Relaxed structures: Pnma MoO3(100) on P42/nmc ZrO2(101)

5 cells of MoO3(100) on 3 of ZrO2(101), with [010] along [010]; the film is strained by −2.5% and −2.8% in the plane and +3.4% along its normal. The learned potential PET-MAD placed the film on the substrate, for up to three pairs of terminations. DFT then relaxed up to 6 Å on each side of the interface, with the rest of the substrate held and the rest of the film rigid, and the same atoms of each slab alone.

The interface (30 Mo, 174 O and 42 Zr atoms), relaxed in r2SCAN+rVV10:
246
Lattice="3.5958 0 0 0 18.9695 0 0 0 56" pbc="T T F"
O 1.778 5.756 7.133
O 1.778 12.079 7.133
O 1.778 18.402 7.133
O 0.002 2.259 7.348
O 0.002 8.582 7.348
O 0.002 14.905 7.348
Zr 1.793 1.315 7.962
Zr 1.793 7.638 7.962
Zr 1.793 13.961 7.962
Zr 0.019 4.576 8.079
Zr 0.019 10.899 8.079
Zr 0.019 17.222 8.079
O 1.805 3.701 8.651
O 1.805 10.024 8.651
O 1.805 16.347 8.651
O 3.587 0.112 8.91
O 3.587 6.436 8.91
O 3.587 12.759 8.91
O 1.793 1.536 10.046
O 1.793 7.86 10.046
O 1.793 14.183 10.046
O 0.005 4.298 10.314
O 0.005 10.621 10.314
O 0.005 16.944 10.314
Zr 1.799 3.415 10.907
Zr 1.799 9.738 10.907
Zr 1.799 16.061 10.907
Zr 0.002 0.289 10.961
Zr 0.002 6.612 10.961
Zr 0.002 12.935 10.961
O 1.799 5.743 11.533
O 1.799 12.066 11.533
O 1.799 18.39 11.533
O 3.595 2.171 11.813
O 3.595 8.495 11.813
O 3.595 14.818 11.813
O 1.798 3.611 12.996
O 1.798 9.934 12.996
O 1.798 16.257 12.996
O 0 0.022 13.291
O 0 6.346 13.291
O 0 12.669 13.291
Zr 0 2.328 13.883
Zr 1.798 5.489 13.883
Zr 0 8.651 13.883
Zr 1.798 11.812 13.883
Zr 0 14.974 13.883
Zr 1.798 18.136 13.883
O 1.798 1.471 14.475
O 1.798 7.795 14.475
O 1.798 14.118 14.475
O 0 4.206 14.77
O 0 10.53 14.77
O 0 16.853 14.77
O 1.798 5.655 15.954
O 1.798 11.979 15.954
O 1.798 18.302 15.954
O 0 2.067 16.249
O 0 8.39 16.249
O 0 14.714 16.249
Zr 1.798 1.211 16.841
Zr 0 4.372 16.841
Zr 1.798 7.534 16.841
Zr 0 10.696 16.841
Zr 1.798 13.857 16.841
Zr 0 17.019 16.841
O 1.798 3.516 17.433
O 1.798 9.839 17.433
O 1.798 16.163 17.433
O 0 6.251 17.728
O 0 12.575 17.728
O 0 18.898 17.728
O 1.798 1.377 18.912
O 1.798 7.7 18.912
O 1.798 14.023 18.912
O 0 4.112 19.207
O 0 10.435 19.207
O 0 16.759 19.207
Zr 0 0.094 19.799
Zr 1.798 3.256 19.799
Zr 0 6.417 19.799
Zr 1.798 9.579 19.799
Zr 0 12.741 19.799
Zr 1.798 15.902 19.799
O 1.798 5.561 20.391
O 1.798 11.884 20.391
O 1.798 18.207 20.391
O 0 1.973 20.686
O 0 8.296 20.686
O 0 14.619 20.686
O 1.819 3.432 21.877
O 1.759 9.727 21.868
O 1.789 16.06 21.86
O 0.046 18.828 22.134
O 3.565 6.166 22.187
O 3.591 12.471 22.151
Zr 1.798 11.607 22.722
Zr 1.842 17.963 22.715
Zr 0.124 2.144 22.773
Zr 1.764 5.3 22.782
Zr 3.501 8.449 22.78
Zr 0.023 14.813 22.751
O 1.82 13.93 23.346
O 1.917 1.283 23.353
O 1.706 7.619 23.41
O 3.566 16.706 23.581
O 0.08 4.018 23.682
O 3.492 10.327 23.657
O 1.881 5.49 24.835
O 1.653 11.813 24.761
O 1.732 18.118 24.761
O 0.021 14.561 24.998
O 0.175 1.776 25.067
O 3.465 8.158 25.166
Zr 1.874 13.699 25.579
Zr 3.594 16.868 25.643
Zr 2.041 0.984 25.673
Zr 3.457 10.616 25.706
Zr 0.215 4.206 25.75
Zr 1.588 7.334 25.752
O 1.813 15.942 26.244
O 2.012 3.223 26.256
O 1.664 9.71 26.334
O 3.358 12.504 26.532
O 3.404 18.63 26.616
O 0.195 6.002 26.682
O 1.492 0.662 28.291
O 1.51 7.734 28.269
O 0.875 3.788 28.478
O 1.363 11.719 28.486
O 1.116 14.931 28.462
Mo 1.371 0.357 29.937
Mo 1.388 7.857 29.947
O 1.256 17.222 29.886
Mo 1.201 15.456 30.044
Mo 1.099 4.051 30.114
Mo 1.303 11.71 30.148
O 1.25 5.802 30.222
O 1.289 9.586 30.212
O 3.112 0.003 30.501
O 1.241 2.016 30.518
O 3.131 7.606 30.554
O 1.269 13.416 30.555
O 2.956 3.836 30.733
O 3.09 11.372 30.71
O 3.023 15.292 30.67
O 1.274 0.055 32.501
O 1.212 3.905 32.549
O 1.288 7.668 32.495
O 1.247 15.306 32.521
O 1.279 11.453 32.555
O 3.039 1.878 32.833
O 3.05 5.68 32.837
O 3.078 9.459 32.835
O 3.062 13.271 32.842
O 3.058 17.064 32.832
Mo 3.012 3.617 33.118
Mo 3.085 7.415 33.113
Mo 3.075 11.196 33.119
Mo 3.045 15.007 33.115
Mo 3.076 18.799 33.114
O 3.06 3.73 34.78
O 3.06 7.524 34.78
O 3.06 11.318 34.78
O 3.06 15.111 34.78
O 3.06 18.905 34.78
O 1.26 1.835 35.435
O 1.26 5.628 35.435
O 1.26 9.422 35.435
O 1.26 13.216 35.435
O 1.26 17.01 35.435
Mo 1.262 1.739 37.105
Mo 1.262 5.533 37.105
Mo 1.262 9.327 37.105
Mo 1.262 13.121 37.105
Mo 1.262 16.915 37.105
O 1.263 0.011 37.386
O 1.263 3.805 37.386
O 1.263 7.599 37.386
O 1.263 11.393 37.386
O 1.263 15.187 37.386
O 3.061 2.007 37.69
O 3.061 5.801 37.69
O 3.061 9.595 37.69
O 3.061 13.389 37.69
O 3.061 17.183 37.69
O 1.243 1.957 39.562
O 1.243 5.751 39.562
O 1.243 9.545 39.562
O 1.243 13.339 39.562
O 1.243 17.133 39.562
O 3.04 0.155 39.868
O 3.04 3.949 39.868
O 3.04 7.743 39.868
O 3.04 11.537 39.868
O 3.04 15.331 39.868
Mo 3.042 2.222 40.147
Mo 3.042 6.016 40.147
Mo 3.042 9.81 40.147
Mo 3.042 13.604 40.147
Mo 3.042 17.398 40.147
O 3.047 2.111 41.817
O 3.047 5.905 41.817
O 3.047 9.699 41.817
O 3.047 13.493 41.817
O 3.047 17.287 41.817
O 1.247 0.218 42.478
O 1.247 4.011 42.478
O 1.247 7.805 42.478
O 1.247 11.599 42.478
O 1.247 15.393 42.478
Mo 1.244 0.32 44.146
Mo 1.244 4.114 44.146
Mo 1.244 7.907 44.146
Mo 1.244 11.701 44.146
Mo 1.244 15.495 44.146
O 1.239 2.052 44.427
O 1.239 5.846 44.427
O 1.239 9.64 44.427
O 1.239 13.434 44.427
O 1.239 17.228 44.427
O 3.039 0.056 44.726
O 3.039 3.849 44.726
O 3.039 7.643 44.726
O 3.039 11.437 44.726
O 3.039 15.231 44.726
O 1.241 0.116 46.62
O 1.241 3.91 46.62
O 1.241 7.704 46.62
O 1.241 11.498 46.62
O 1.241 15.292 46.62
O 3.039 1.916 46.944
O 3.039 5.71 46.944
O 3.039 9.504 46.944
O 3.039 13.298 46.944
O 3.039 17.092 46.944
Mo 3.038 3.657 47.216
Mo 3.038 7.451 47.216
Mo 3.038 11.245 47.216
Mo 3.038 15.039 47.216
Mo 3.038 18.833 47.216
O 3.038 3.768 48.878
O 3.038 7.562 48.878
O 3.038 11.355 48.878
O 3.038 15.149 48.878
O 3.038 18.943 48.878

The strained slab of Pnma MoO3(100) alone (30 Mo and 90 O atoms), relaxed in r2SCAN+rVV10:
120
Lattice="3.5958 0 0 0 18.9695 0 0 0 33.6" pbc="T T F"
O 1.262 0.186 6.599
O 1.261 3.98 6.599
O 1.267 7.774 6.599
O 1.269 11.569 6.599
O 1.268 15.361 6.599
Mo 1.262 0.291 8.26
Mo 1.261 4.085 8.261
Mo 1.268 7.878 8.261
Mo 1.269 11.672 8.26
Mo 1.268 15.466 8.26
O 1.263 2.03 8.543
O 1.262 5.824 8.544
O 1.268 9.617 8.543
O 1.27 13.411 8.543
O 1.268 17.205 8.543
O 3.06 0.028 8.85
O 3.059 3.822 8.85
O 3.066 7.615 8.85
O 3.068 11.409 8.85
O 3.067 15.204 8.85
O 1.268 0.098 10.748
O 1.268 3.892 10.749
O 1.265 7.686 10.749
O 1.265 11.479 10.748
O 1.265 15.274 10.749
O 3.065 1.887 11.048
O 3.063 5.681 11.048
O 3.063 9.474 11.048
O 3.063 13.268 11.048
O 3.065 17.062 11.048
Mo 3.066 3.622 11.334
Mo 3.064 7.416 11.334
Mo 3.064 11.21 11.334
Mo 3.064 15.004 11.334
Mo 3.066 18.797 11.334
O 3.066 3.73 12.999
O 3.066 7.524 12.999
O 3.066 11.318 12.999
O 3.066 15.112 12.999
O 3.066 18.906 12.999
O 1.265 1.835 13.654
O 1.265 5.629 13.654
O 1.265 9.423 13.654
O 1.265 13.217 13.654
O 1.265 17.011 13.654
Mo 1.267 1.74 15.324
Mo 1.267 5.534 15.324
Mo 1.267 9.328 15.324
Mo 1.267 13.121 15.324
Mo 1.267 16.915 15.324
O 1.268 0.012 15.604
O 1.268 3.806 15.604
O 1.268 7.6 15.604
O 1.268 11.393 15.604
O 1.268 15.187 15.604
O 3.066 2.007 15.908
O 3.066 5.801 15.908
O 3.066 9.595 15.908
O 3.066 13.389 15.908
O 3.066 17.183 15.908
O 1.248 1.958 17.781
O 1.248 5.752 17.781
O 1.248 9.546 17.781
O 1.248 13.339 17.781
O 1.248 17.133 17.781
O 3.045 0.155 18.086
O 3.045 3.949 18.086
O 3.045 7.743 18.086
O 3.045 11.537 18.086
O 3.045 15.331 18.086
Mo 3.047 2.223 18.366
Mo 3.047 6.017 18.366
Mo 3.047 9.81 18.366
Mo 3.047 13.604 18.366
Mo 3.047 17.398 18.366
O 3.052 2.112 20.036
O 3.052 5.906 20.036
O 3.052 9.7 20.036
O 3.052 13.493 20.036
O 3.052 17.287 20.036
O 1.252 0.218 20.697
O 1.252 4.012 20.697
O 1.252 7.806 20.697
O 1.252 11.6 20.697
O 1.252 15.393 20.697
Mo 1.25 0.32 22.364
Mo 1.25 4.114 22.364
Mo 1.25 7.908 22.364
Mo 1.25 11.702 22.364
Mo 1.25 15.496 22.364
O 1.244 2.053 22.646
O 1.244 5.846 22.646
O 1.244 9.64 22.646
O 1.244 13.434 22.646
O 1.244 17.228 22.646
O 3.044 0.056 22.945
O 3.044 3.85 22.945
O 3.044 7.644 22.945
O 3.044 11.438 22.945
O 3.044 15.232 22.945
O 1.246 0.116 24.839
O 1.246 3.91 24.839
O 1.246 7.704 24.839
O 1.246 11.498 24.839
O 1.246 15.292 24.839
O 3.044 1.917 25.162
O 3.044 5.711 25.162
O 3.044 9.504 25.162
O 3.044 13.298 25.162
O 3.044 17.092 25.162
Mo 3.043 3.657 25.435
Mo 3.043 7.451 25.435
Mo 3.043 11.245 25.435
Mo 3.043 15.039 25.435
Mo 3.043 18.833 25.435
O 3.043 3.768 27.097
O 3.043 7.562 27.097
O 3.043 11.356 27.097
O 3.043 15.15 27.097
O 3.043 18.944 27.097
